Relaxed structures from a DFT study of Se on Sn's site in free-standing monolayer SnSe (puckered)

They can include metastable forms and reference structures, such as a clean host or a free molecule. Learned potentials proposed many of the starting structures, and made any amorphous part.

A slab (Se51Sn49, charge -2), relaxed in HSE06:
100
Lattice="20.9809 0 0 0 22.5508 0 0 0 19" pbc="T T F"
Se 2.097 3.186 7.568
Sn 4.405 4.762 8.043
Sn 20.77 4.762 8.041
Sn 8.367 4.492 8.342
Sn 16.81 4.492 8.342
Sn 4.214 9.161 8.319
Sn 20.963 9.161 8.319
Sn 12.588 4.57 8.352
Se 2.098 7.295 8.388
Sn 12.589 9.109 8.386
Sn 8.435 9.178 8.393
Sn 16.742 9.178 8.393
Sn 8.393 22.455 8.433
Sn 16.784 22.456 8.431
Se 6.243 2.645 8.519
Se 18.933 2.645 8.518
Se 10.499 2.684 8.548
Se 14.677 2.684 8.547
Se 10.49 7.234 8.516
Se 14.687 7.234 8.516
Se 6.325 7.309 8.495
Se 18.851 7.309 8.495
Sn 8.403 13.617 8.473
Sn 16.774 13.618 8.474
Sn 0.002 13.659 8.488
Sn 4.195 13.658 8.488
Sn 12.589 13.661 8.474
Sn 12.589 17.935 8.47
Sn 8.353 18.132 8.535
Sn 16.825 18.134 8.533
Sn 12.588 22.544 8.467
Se 10.448 11.71 8.599
Se 14.73 11.711 8.599
Se 2.098 11.769 8.595
Se 6.272 11.758 8.605
Se 18.905 11.758 8.606
Se 10.536 16.076 8.645
Se 14.643 16.077 8.647
Sn 4.205 18.159 8.59
Sn 20.973 18.159 8.588
Sn 0.137 0.109 8.663
Sn 4.065 0.106 8.661
Se 6.274 16.228 8.699
Se 18.903 16.229 8.698
Se 2.098 16.26 8.725
Se 6.444 20.518 8.734
Se 18.735 20.52 8.73
Se 10.527 20.657 8.679
Se 14.65 20.657 8.677
Se 2.099 20.621 8.765
Se 2.102 1.916 9.541
Se 0.046 4.919 10.687
Se 4.151 4.921 10.689
Se 8.362 4.957 10.977
Se 12.589 4.978 10.999
Se 16.815 4.957 10.976
Sn 2.097 6.756 11.024
Se 0.015 9.442 10.992
Se 4.181 9.442 10.992
Se 12.589 9.449 11.049
Se 8.424 0.472 11.061
Se 12.588 0.481 11.098
Se 16.753 0.471 11.06
Sn 6.199 6.775 11.128
Sn 18.979 6.773 11.127
Se 8.376 9.437 11.055
Se 16.801 9.437 11.056
Se 12.589 13.803 11.129
Se 8.363 13.927 11.145
Se 16.814 13.928 11.145
Se 12.589 18.378 11.142
Sn 6.248 2.23 11.212
Sn 18.928 2.23 11.211
Sn 10.495 2.35 11.219
Sn 14.681 2.349 11.218
Sn 10.452 6.837 11.168
Sn 14.725 6.837 11.168
Sn 2.098 11.31 11.238
Sn 6.29 11.295 11.249
Se 0.01 13.96 11.156
Se 4.186 13.959 11.156
Se 8.55 18.247 11.186
Se 16.629 18.25 11.184
Se 4.452 0.098 11.305
Se 20.725 0.098 11.305
Sn 18.887 11.295 11.25
Sn 10.516 11.361 11.254
Sn 14.662 11.361 11.254
Sn 6.303 15.84 11.348
Sn 10.465 15.811 11.311
Sn 14.713 15.812 11.312
Sn 18.875 15.841 11.347
Se 4.215 18.477 11.259
Se 20.962 18.478 11.257
Sn 10.488 20.203 11.337
Sn 14.69 20.204 11.335
Sn 2.098 15.844 11.367
Sn 2.098 20.342 11.432
Sn 6.26 20.462 11.407
Sn 18.918 20.462 11.403

A slab (Se51Sn49, charge -2), relaxed in HSE06:
100
Lattice="20.9809 0 0 0 22.5508 0 0 0 19" pbc="T T F"
Sn 0.003 13.588 7.62
Sn 8.402 13.587 7.638
Sn 12.618 13.606 7.596
Sn 16.79 13.594 7.596
Sn 16.801 18.083 7.631
Sn 16.768 0.007 7.714
Sn 4.06 0.199 7.671
Se 2.164 2.543 7.706
Sn 0.122 4.382 7.724
Sn 4.123 4.417 7.718
Sn 16.818 4.5 7.748
Sn 0.003 9.016 7.66
Sn 4.203 9.045 7.683
Sn 12.582 9.015 7.656
Sn 16.803 9.017 7.652
Sn 8.408 9.081 7.664
Sn 4.192 13.601 7.657
Se 14.677 16.153 7.722
Sn 0.006 18.142 7.672
Sn 12.576 18.073 7.652
Sn 8.371 18.151 7.729
Sn 12.559 0.022 7.763
Sn 0.007 0.073 7.817
Sn 12.513 4.515 7.794
Se 2.11 11.714 7.808
Se 6.283 11.716 7.816
Se 10.494 11.717 7.781
Se 14.699 11.705 7.763
Se 18.906 11.692 7.771
Se 10.449 16.22 7.802
Se 18.911 16.208 7.773
Se 2.111 16.253 7.839
Sn 4.211 18.172 7.77
Se 18.826 20.678 7.835
Se 18.911 2.614 7.937
Se 14.663 2.681 7.927
Sn 8.246 4.442 7.895
Se 14.689 7.145 7.86
Se 2.106 7.166 7.899
Se 6.334 7.236 7.897
Se 10.477 7.164 7.895
Se 18.891 7.155 7.863
Se 6.291 16.247 7.871
Se 2.085 20.72 7.895
Se 10.488 20.7 7.928
Se 14.657 20.7 7.868
Sn 8.3 0.029 7.978
Se 10.419 2.646 8.058
Se 6.237 20.723 8.184
Se 6.149 2.595 8.286
Se 12.603 13.95 10.243
Se 16.81 13.961 10.243
Se 4.192 9.495 10.329
Se 8.427 9.527 10.312
Se 12.614 9.483 10.292
Se 16.788 9.476 10.289
Se 20.977 9.468 10.31
Se 8.392 13.943 10.296
Se 4.187 13.973 10.318
Se 20.979 13.957 10.272
Se 12.618 18.344 10.301
Se 16.745 18.331 10.274
Se 20.977 18.47 10.321
Se 4.36 22.544 10.345
Se 12.62 0.385 10.428
Se 16.746 0.388 10.38
Se 0.026 4.904 10.383
Se 16.795 4.923 10.392
Se 12.591 4.965 10.433
Se 4.256 5.123 10.399
Sn 10.538 11.398 10.446
Sn 14.704 11.366 10.43
Sn 18.869 11.364 10.435
Sn 14.716 15.928 10.403
Sn 18.878 15.86 10.437
Se 4.177 18.403 10.444
Se 8.465 18.396 10.401
Se 20.841 0.175 10.466
Se 8.381 5.022 10.501
Sn 14.705 6.811 10.53
Sn 18.944 6.75 10.532
Sn 2.084 11.353 10.47
Sn 6.306 11.367 10.479
Sn 6.299 15.826 10.515
Sn 10.529 15.822 10.46
Sn 2.08 15.863 10.489
Sn 14.697 20.181 10.515
Sn 18.995 20.468 10.522
Se 8.524 0.201 10.619
Sn 18.931 2.153 10.599
Sn 14.696 2.285 10.58
Sn 2.009 6.84 10.568
Sn 10.483 6.848 10.568
Sn 6.322 6.957 10.576
Sn 2.127 20.401 10.573
Sn 10.443 20.428 10.6
Sn 10.458 2.153 10.711
Sn 6.356 20.183 10.814
Sn 5.71 2.671 11.026
Se 3.24 1.763 11.404

A slab (Se51Sn49, charge +2), relaxed in rev-vdW-DF2:
100
Lattice="21.3365 0 0 0 21.9672 0 0 0 19" pbc="T T F"
Sn 4.312 0.016 7.92
Sn 8.578 0.149 8.043
Sn 12.792 0.081 8.082
Sn 17.005 0.081 8.094
Se 6.41 2.622 8.094
Sn 8.584 4.548 8.1
Sn 12.815 4.51 8.115
Sn 8.509 13.251 8.149
Sn 4.229 17.617 8.073
Sn 8.534 17.62 8.093
Sn 12.777 17.639 8.111
Sn 17.013 17.632 8.138
Sn 21.325 17.651 8.135
Se 6.378 20.146 8.142
Sn 21.219 0.063 8.19
Se 2.175 2.52 8.226
Se 10.658 2.573 8.199
Se 14.906 2.556 8.245
Sn 17.035 4.487 8.191
Sn 21.222 4.572 8.198
Sn 4.381 4.665 8.164
Se 6.34 6.928 8.241
Sn 0.004 8.891 8.229
Sn 4.233 8.918 8.154
Sn 17.079 8.87 8.219
Sn 8.575 8.951 8.18
Sn 4.249 13.254 8.158
Sn 12.821 13.252 8.164
Sn 21.315 13.261 8.185
Se 6.373 15.704 8.233
Se 10.631 20.126 8.184
Se 14.898 20.11 8.239
Se 2.129 20.157 8.166
Se 19.179 2.547 8.251
Se 2.121 6.945 8.284
Se 14.934 6.95 8.305
Se 19.237 6.884 8.349
Se 10.668 6.986 8.25
Sn 12.824 8.91 8.267
Se 2.087 11.326 8.327
Se 6.376 11.334 8.301
Se 10.631 11.282 8.3
Se 14.948 11.323 8.323
Se 19.179 11.312 8.34
Sn 17.089 13.273 8.267
Se 2.095 15.707 8.276
Se 10.622 15.728 8.293
Se 14.872 15.669 8.296
Se 19.184 15.742 8.286
Se 19.14 20.098 8.258
Se 2.406 1.98 10.484
Se 4.299 0.46 10.723
Se 12.754 0.34 10.809
Se 8.509 0.401 10.764
Se 17.005 0.364 10.811
Sn 6.535 2.46 10.799
Se 8.508 4.756 10.843
Se 12.771 4.757 10.842
Se 4.246 17.931 10.794
Se 12.737 17.944 10.822
Se 16.977 17.879 10.843
Se 8.462 17.97 10.826
Sn 6.384 19.833 10.841
Se 21.168 0.212 10.913
Sn 10.689 2.306 10.924
Se 0.027 4.665 10.894
Se 4.301 4.74 10.878
Se 17.05 4.705 10.918
Se 4.244 9.133 10.876
Se 8.51 9.129 10.89
Se 17.061 9.113 10.928
Se 21.328 9.11 10.948
Se 4.249 13.527 10.874
Se 8.509 13.53 10.865
Se 12.759 13.502 10.867
Se 21.301 13.54 10.901
Se 0.037 17.977 10.858
Sn 2.131 19.878 10.879
Sn 10.656 19.908 10.903
Sn 14.908 2.287 10.965
Sn 19.155 2.256 10.971
Sn 2.133 6.637 10.998
Sn 6.379 6.711 10.977
Sn 10.697 6.72 10.972
Sn 14.945 6.669 11.032
Se 12.789 9.135 10.979
Sn 6.386 11.065 11.028
Sn 10.652 11.097 11.038
Se 17.062 13.555 10.972
Sn 2.126 15.442 11.007
Sn 10.671 15.43 11.015
Sn 6.383 15.466 10.957
Sn 14.942 15.51 11.034
Sn 19.187 15.492 11.012
Sn 14.912 19.835 10.966
Sn 19.256 19.913 10.989
Sn 19.253 6.599 11.08
Sn 19.214 11.046 11.07
Sn 2.127 11.063 11.052
Sn 14.952 11.061 11.063

A slab (Se51Sn49, charge +1, net moment 1 μB), relaxed in rev-vdW-DF2:
100
Lattice="21.3365 0 0 0 21.9672 0 0 0 19" pbc="T T F"
Sn 4.31 0.025 7.955
Sn 12.803 0.096 8.092
Sn 17.027 0.082 8.116
Sn 8.579 0.167 8.066
Se 6.421 2.619 8.149
Sn 8.584 4.544 8.084
Sn 12.828 4.512 8.113
Sn 4.386 4.658 8.118
Sn 4.265 8.913 8.125
Sn 8.587 8.94 8.118
Sn 4.263 13.264 8.118
Sn 8.534 13.259 8.105
Sn 12.843 13.255 8.112
Sn 21.329 13.268 8.142
Sn 4.24 17.64 8.078
Sn 8.543 17.637 8.088
Sn 17.032 17.644 8.11
Sn 12.79 17.656 8.094
Sn 21.328 17.662 8.124
Se 6.39 20.159 8.147
Sn 21.236 0.06 8.243
Se 10.678 2.574 8.203
Sn 17.067 4.48 8.181
Sn 21.26 4.551 8.203
Se 6.402 6.968 8.221
Se 10.692 6.974 8.224
Sn 0.022 8.886 8.178
Sn 12.834 8.902 8.173
Sn 17.096 8.864 8.18
Se 6.389 11.342 8.243
Se 10.663 11.314 8.231
Sn 17.097 13.276 8.173
Se 2.115 15.725 8.245
Se 6.389 15.723 8.211
Se 10.633 15.738 8.246
Se 14.877 15.69 8.228
Se 19.204 15.741 8.249
Se 10.641 20.146 8.196
Se 14.912 20.115 8.224
Se 19.147 20.091 8.245
Se 2.14 20.155 8.209
Se 19.204 2.545 8.288
Se 2.227 2.568 8.276
Se 14.928 2.556 8.25
Se 14.958 6.95 8.269
Se 19.258 6.879 8.32
Se 2.132 6.957 8.27
Se 2.111 11.331 8.271
Se 14.973 11.319 8.263
Se 19.196 11.33 8.284
Se 2.422 1.983 10.54
Se 4.313 0.44 10.738
Se 12.779 0.348 10.811
Se 17.019 0.346 10.832
Se 8.525 0.41 10.78
Se 4.342 4.805 10.818
Se 8.547 4.77 10.811
Se 12.798 4.768 10.829
Se 4.269 9.148 10.841
Se 8.548 9.159 10.823
Se 4.264 13.532 10.832
Se 8.53 13.531 10.82
Se 12.781 13.51 10.812
Se 4.27 17.928 10.796
Se 12.748 17.939 10.806
Se 16.974 17.85 10.808
Se 0.03 17.956 10.844
Se 8.483 17.972 10.819
Sn 6.4 19.834 10.841
Sn 10.694 2.313 10.926
Sn 6.526 2.464 10.861
Se 0.051 4.676 10.89
Se 17.065 4.725 10.897
Sn 10.708 6.729 10.942
Se 0.002 9.133 10.892
Se 12.813 9.149 10.884
Se 17.083 9.125 10.884
Se 21.323 13.543 10.857
Se 17.069 13.556 10.882
Sn 6.397 15.466 10.929
Sn 14.922 19.823 10.946
Sn 2.126 19.864 10.921
Sn 10.67 19.911 10.911
Se 21.124 0.143 10.957
Sn 19.179 2.228 11.01
Sn 14.925 2.291 10.966
Sn 19.275 6.601 11.045
Sn 2.161 6.653 10.984
Sn 6.409 6.74 10.954
Sn 14.962 6.684 10.994
Sn 2.141 11.074 10.991
Sn 6.416 11.078 10.965
Sn 10.683 11.11 10.962
Sn 14.966 11.068 10.992
Sn 19.225 11.065 11.006
Sn 10.691 15.427 10.961
Sn 2.138 15.454 10.967
Sn 14.962 15.519 10.962
Sn 19.194 15.486 10.968
Sn 19.241 19.909 10.987

A slab (Se51Sn49), relaxed in rev-vdW-DF2:
100
Lattice="21.3365 0 0 0 21.9672 0 0 0 19" pbc="T T F"
Se 1.645 2.292 7.611
Sn 21.271 21.953 7.94
Se 6.507 20.093 7.962
Sn 21.142 4.483 8.074
Sn 4.247 17.592 8.137
Sn 8.668 0.167 8.236
Sn 12.836 0.094 8.307
Se 19.077 2.534 8.332
Sn 17.028 4.506 8.297
Sn 8.534 17.654 8.299
Sn 17.091 17.669 8.341
Sn 21.332 17.671 8.281
Sn 17.014 21.961 8.266
Se 14.901 2.559 8.431
Sn 12.826 4.539 8.396
Sn 8.578 4.572 8.437
Sn 0.036 8.83 8.407
Sn 4.272 8.789 8.437
Sn 17.054 8.923 8.448
Sn 4.262 13.196 8.357
Sn 8.539 13.204 8.401
Sn 21.333 13.239 8.388
Sn 17.064 13.297 8.433
Se 2.136 15.708 8.401
Se 6.39 15.719 8.427
Sn 12.8 17.6 8.377
Se 18.989 19.908 8.37
Se 10.69 20.12 8.418
Se 14.876 20.054 8.436
Se 2.199 20.23 8.355
Sn 4.259 0.285 8.466
Se 6.514 2.576 8.538
Se 10.698 2.567 8.475
Se 19.132 6.983 8.496
Sn 8.537 8.888 8.476
Sn 12.798 8.938 8.474
Se 2.116 11.285 8.515
Se 6.381 11.29 8.548
Se 19.199 11.333 8.534
Sn 12.811 13.328 8.483
Se 14.835 15.618 8.53
Se 10.61 15.7 8.531
Se 19.245 15.718 8.455
Se 2.14 6.884 8.553
Se 10.687 6.967 8.591
Se 14.918 6.974 8.556
Se 10.641 11.292 8.586
Se 14.916 11.372 8.595
Sn 4.316 4.406 8.68
Se 6.405 6.885 8.662
Se 2.739 2.331 9.74
Sn 6.33 19.755 10.501
Se 21.235 0.215 10.633
Se 0.029 4.605 10.782
Se 4.319 18.026 10.861
Se 8.576 0.283 10.962
Se 12.816 0.321 11.027
Se 17.054 0.314 10.97
Sn 19.295 2.212 11.032
Se 17.067 4.69 11.024
Se 17.008 17.835 11.049
Se 0.053 17.983 10.974
Sn 15.019 2.292 11.135
Se 12.813 4.723 11.115
Se 21.313 9.106 11.118
Se 4.23 13.528 11.06
Se 8.48 13.534 11.108
Se 0.037 13.57 11.099
Se 17.112 13.579 11.139
Sn 2.119 15.467 11.116
Se 12.765 17.923 11.083
Se 8.353 18.135 11.067
Sn 2.06 20.028 11.062
Sn 10.786 19.995 11.138
Sn 19.317 20.009 11.074
Sn 6.572 2.264 11.235
Sn 10.718 2.274 11.178
Se 8.585 4.712 11.166
Sn 19.326 6.523 11.175
Se 4.235 9.084 11.15
Se 17.071 9.14 11.163
Se 8.542 9.151 11.18
Se 12.83 9.16 11.192
Sn 2.122 11.018 11.233
Sn 19.211 11.047 11.244
Se 12.708 13.551 11.205
Sn 6.35 15.449 11.155
Sn 10.65 15.437 11.228
Sn 19.217 15.535 11.179
Sn 14.999 15.551 11.241
Sn 14.976 19.81 11.16
Se 4.845 21.8 11.2
Sn 2.136 6.551 11.258
Sn 10.706 6.679 11.294
Sn 14.984 6.654 11.252
Sn 6.394 11.026 11.264
Sn 10.687 11.104 11.3
Sn 14.964 11.08 11.301
Se 4.378 4.801 11.38
Sn 6.435 6.704 11.389

A slab (Se51Sn49, charge -1, net moment 1 μB), relaxed in rev-vdW-DF2:
100
Lattice="21.3365 0 0 0 21.9672 0 0 0 19" pbc="T T F"
Se 2.133 3.056 7.509
Sn 4.426 4.68 8.077
Sn 21.176 4.682 8.079
Se 2.132 7.049 8.321
Sn 8.503 4.429 8.436
Sn 17.098 4.43 8.436
Sn 4.294 8.977 8.409
Sn 21.308 8.978 8.409
Sn 17.103 0.025 8.55
Se 6.342 2.49 8.508
Se 10.661 2.528 8.544
Se 14.941 2.529 8.544
Se 19.261 2.49 8.506
Sn 12.801 4.496 8.459
Se 10.672 6.929 8.515
Se 14.93 6.929 8.514
Se 6.455 7.057 8.474
Se 19.147 7.057 8.473
Sn 12.801 8.893 8.495
Sn 8.589 8.966 8.489
Sn 17.012 8.966 8.489
Sn 8.498 0.025 8.55
Sn 12.801 0.072 8.565
Se 10.662 11.336 8.622
Se 14.94 11.336 8.621
Se 2.133 11.388 8.579
Se 6.414 11.383 8.588
Se 19.187 11.383 8.588
Sn 8.565 13.32 8.609
Sn 12.801 13.345 8.617
Sn 17.036 13.32 8.608
Sn 4.276 13.351 8.595
Sn 21.326 13.351 8.595
Sn 12.801 17.621 8.636
Sn 0.124 0.145 8.729
Sn 4.14 0.145 8.731
Se 2.133 15.732 8.711
Se 6.411 15.71 8.712
Se 10.707 15.674 8.684
Se 14.894 15.674 8.684
Se 19.191 15.71 8.712
Sn 4.28 17.714 8.693
Sn 8.5 17.722 8.667
Sn 17.101 17.722 8.666
Sn 21.321 17.713 8.693
Se 2.133 19.985 8.733
Se 10.676 20.088 8.674
Se 14.925 20.088 8.673
Se 6.469 19.996 8.764
Se 19.132 19.996 8.763
Se 2.131 1.922 9.613
Se 0.047 4.712 10.784
Se 4.218 4.711 10.781
Sn 2.133 6.612 11.005
Se 8.497 4.725 11.134
Se 17.105 4.724 11.134
Se 0.005 9.119 11.135
Se 4.26 9.119 11.135
Se 8.52 0.395 11.245
Se 17.082 0.395 11.244
Sn 6.311 2.266 11.244
Sn 19.291 2.267 11.242
Se 12.801 4.745 11.172
Sn 6.295 6.632 11.159
Sn 19.306 6.633 11.159
Sn 10.629 6.693 11.219
Sn 14.972 6.693 11.218
Se 8.532 9.112 11.202
Se 12.801 9.077 11.212
Se 17.069 9.112 11.202
Se 12.801 0.386 11.259
Sn 10.655 2.335 11.26
Sn 14.946 2.335 11.26
Sn 6.408 11.046 11.29
Sn 19.194 11.046 11.29
Sn 2.132 11.064 11.278
Sn 10.699 11.092 11.333
Sn 14.903 11.092 11.332
Se 12.801 13.435 11.31
Se 4.269 13.512 11.311
Se 8.539 13.486 11.327
Se 17.062 13.487 11.326
Se 21.332 13.512 11.311
Se 4.418 0.12 11.435
Se 21.182 0.119 11.431
Sn 2.132 15.477 11.422
Sn 6.413 15.471 11.422
Sn 10.635 15.484 11.407
Sn 14.966 15.484 11.407
Sn 19.188 15.47 11.422
Se 8.648 17.795 11.362
Se 16.954 17.795 11.361
Se 4.276 17.887 11.407
Se 12.801 17.919 11.35
Se 21.325 17.888 11.407
Sn 10.652 19.826 11.393
Sn 14.949 19.826 11.393
Sn 2.132 19.865 11.454
Sn 6.339 19.968 11.491
Sn 19.261 19.967 11.489

A slab (Se51Sn49, charge -2), relaxed in r2SCAN+rVV10:
100
Lattice="20.8404 0 0 0 22.4615 0 0 0 19" pbc="T T F"
Se 2.084 3.171 7.539
Sn 4.376 4.744 7.996
Sn 20.631 4.742 7.996
Sn 8.307 4.468 8.298
Sn 12.504 4.548 8.306
Sn 16.701 4.468 8.299
Sn 4.187 9.126 8.277
Sn 12.504 9.073 8.345
Sn 20.821 9.125 8.277
Se 2.084 7.26 8.411
Sn 8.377 9.144 8.356
Sn 16.632 9.144 8.356
Sn 0.002 13.607 8.45
Sn 4.166 13.607 8.449
Sn 8.346 13.567 8.433
Sn 12.504 13.6 8.431
Sn 16.663 13.567 8.433
Sn 12.505 17.875 8.428
Sn 8.328 22.366 8.388
Sn 16.682 22.367 8.389
Sn 12.505 22.451 8.424
Se 6.189 2.63 8.526
Se 18.818 2.629 8.529
Se 10.414 7.203 8.536
Se 14.594 7.204 8.537
Se 6.282 7.281 8.532
Se 18.727 7.28 8.533
Sn 8.302 18.048 8.491
Sn 16.707 18.049 8.492
Sn 4.177 18.085 8.545
Sn 20.831 18.086 8.546
Sn 0.133 0.1 8.639
Sn 4.039 0.096 8.634
Se 10.427 2.672 8.566
Se 14.582 2.672 8.567
Se 2.084 11.721 8.631
Se 6.232 11.713 8.642
Se 10.385 11.663 8.634
Se 14.624 11.662 8.635
Se 18.777 11.713 8.642
Se 10.46 16.022 8.683
Se 14.551 16.025 8.682
Se 6.238 16.156 8.732
Se 18.771 16.157 8.733
Se 10.452 20.579 8.699
Se 14.557 20.579 8.7
Se 2.084 16.196 8.761
Se 6.389 20.444 8.76
Se 18.624 20.448 8.762
Se 2.084 20.523 8.795
Se 2.092 1.916 9.536
Se 0.057 4.881 10.649
Se 4.112 4.882 10.65
Se 8.302 4.932 10.934
Se 16.706 4.932 10.934
Se 0.016 9.405 10.95
Se 4.153 9.405 10.949
Se 8.359 0.475 11.017
Se 16.648 0.473 11.018
Se 12.504 4.958 10.953
Sn 2.084 6.717 11.048
Se 8.323 9.401 11.021
Se 12.504 9.405 11.009
Se 16.686 9.4 11.021
Se 12.504 0.475 11.058
Se 12.505 13.764 11.086
Se 0.008 13.906 11.119
Se 4.16 13.906 11.118
Se 8.316 13.871 11.104
Se 16.693 13.871 11.105
Se 8.477 18.189 11.143
Se 16.532 18.191 11.143
Se 12.504 18.318 11.097
Sn 6.187 2.224 11.223
Sn 18.819 2.224 11.226
Sn 10.422 2.337 11.239
Sn 14.586 2.337 11.24
Sn 6.147 6.727 11.16
Sn 18.862 6.726 11.16
Sn 10.382 6.807 11.189
Sn 14.627 6.808 11.189
Se 4.199 18.395 11.216
Se 20.81 18.395 11.217
Se 4.395 0.1 11.284
Se 20.614 0.102 11.289
Sn 6.245 11.249 11.286
Sn 18.763 11.249 11.286
Sn 2.084 11.262 11.273
Sn 10.442 11.31 11.29
Sn 14.566 11.311 11.291
Sn 14.611 15.75 11.35
Sn 2.084 15.779 11.402
Sn 6.262 15.778 11.383
Sn 10.398 15.75 11.351
Sn 18.747 15.779 11.384
Sn 10.412 20.134 11.357
Sn 14.596 20.134 11.358
Sn 6.223 20.371 11.433
Sn 18.786 20.373 11.435
Sn 2.085 20.253 11.461

A slab (Se51Sn49, charge -2), relaxed in rev-vdW-DF2:
100
Lattice="21.3365 0 0 0 21.9672 0 0 0 19" pbc="T T F"
Se 2.134 3.067 7.516
Sn 4.439 4.679 8.097
Sn 21.166 4.679 8.097
Se 2.134 7.051 8.409
Sn 4.291 8.967 8.439
Sn 21.315 8.967 8.439
Se 6.347 2.506 8.536
Se 19.259 2.506 8.535
Sn 8.509 4.435 8.471
Sn 17.097 4.435 8.47
Sn 12.803 4.492 8.496
Se 6.455 7.057 8.533
Se 19.15 7.057 8.532
Sn 12.803 8.893 8.522
Sn 8.591 8.96 8.515
Sn 17.015 8.96 8.514
Sn 8.501 0.019 8.553
Sn 17.104 0.019 8.552
Sn 12.803 0.074 8.572
Se 10.662 2.537 8.59
Se 14.943 2.537 8.589
Se 10.676 6.938 8.565
Se 14.93 6.938 8.565
Se 10.66 11.338 8.649
Se 14.946 11.338 8.648
Se 2.134 11.388 8.605
Se 6.412 11.388 8.624
Se 19.193 11.388 8.624
Sn 4.279 13.34 8.589
Sn 8.567 13.312 8.595
Sn 12.803 13.338 8.588
Sn 17.039 13.312 8.595
Sn 21.327 13.34 8.588
Sn 12.803 17.609 8.605
Sn 8.498 17.717 8.629
Sn 17.108 17.717 8.629
Sn 0.135 0.144 8.712
Sn 4.135 0.144 8.715
Se 2.134 15.741 8.714
Se 6.407 15.716 8.71
Se 10.707 15.677 8.687
Se 14.899 15.677 8.687
Se 19.199 15.716 8.709
Sn 4.282 17.709 8.669
Sn 21.324 17.709 8.668
Se 2.135 19.994 8.75
Se 10.68 20.098 8.677
Se 14.926 20.098 8.676
Se 6.477 19.997 8.768
Se 19.129 19.997 8.767
Se 2.135 1.912 9.61
Se 0.051 4.703 10.791
Se 4.219 4.704 10.791
Sn 2.134 6.586 11.094
Se 8.521 0.392 11.243
Se 17.084 0.392 11.242
Se 8.502 4.741 11.159
Se 17.103 4.741 11.159
Se 12.803 4.75 11.196
Sn 6.287 6.616 11.216
Sn 19.32 6.615 11.215
Se 0.006 9.131 11.155
Se 4.263 9.132 11.155
Se 8.532 9.114 11.22
Se 12.803 9.099 11.232
Se 17.074 9.113 11.219
Se 12.803 0.39 11.262
Sn 6.307 2.256 11.272
Sn 10.656 2.324 11.306
Sn 14.949 2.324 11.305
Sn 19.298 2.256 11.27
Sn 10.629 6.688 11.272
Sn 14.976 6.688 11.271
Sn 6.41 11.043 11.323
Sn 19.196 11.042 11.322
Sn 2.134 11.061 11.301
Se 12.803 13.434 11.284
Se -0.002 13.521 11.303
Se 4.271 13.521 11.303
Se 8.537 13.5 11.312
Se 17.068 13.5 11.312
Se 8.652 17.796 11.327
Se 16.953 17.796 11.327
Se 12.803 17.921 11.32
Se 4.423 0.115 11.419
Se 21.182 0.115 11.416
Sn 10.699 11.092 11.354
Sn 14.907 11.092 11.354
Sn 2.135 15.478 11.415
Sn 6.414 15.472 11.411
Sn 10.641 15.48 11.397
Sn 14.965 15.48 11.397
Sn 19.191 15.472 11.411
Se 4.277 17.892 11.384
Se 21.328 17.892 11.383
Sn 10.653 19.817 11.387
Sn 14.952 19.817 11.387
Sn 2.135 19.859 11.465
Sn 6.345 19.963 11.484
Sn 19.26 19.962 11.482
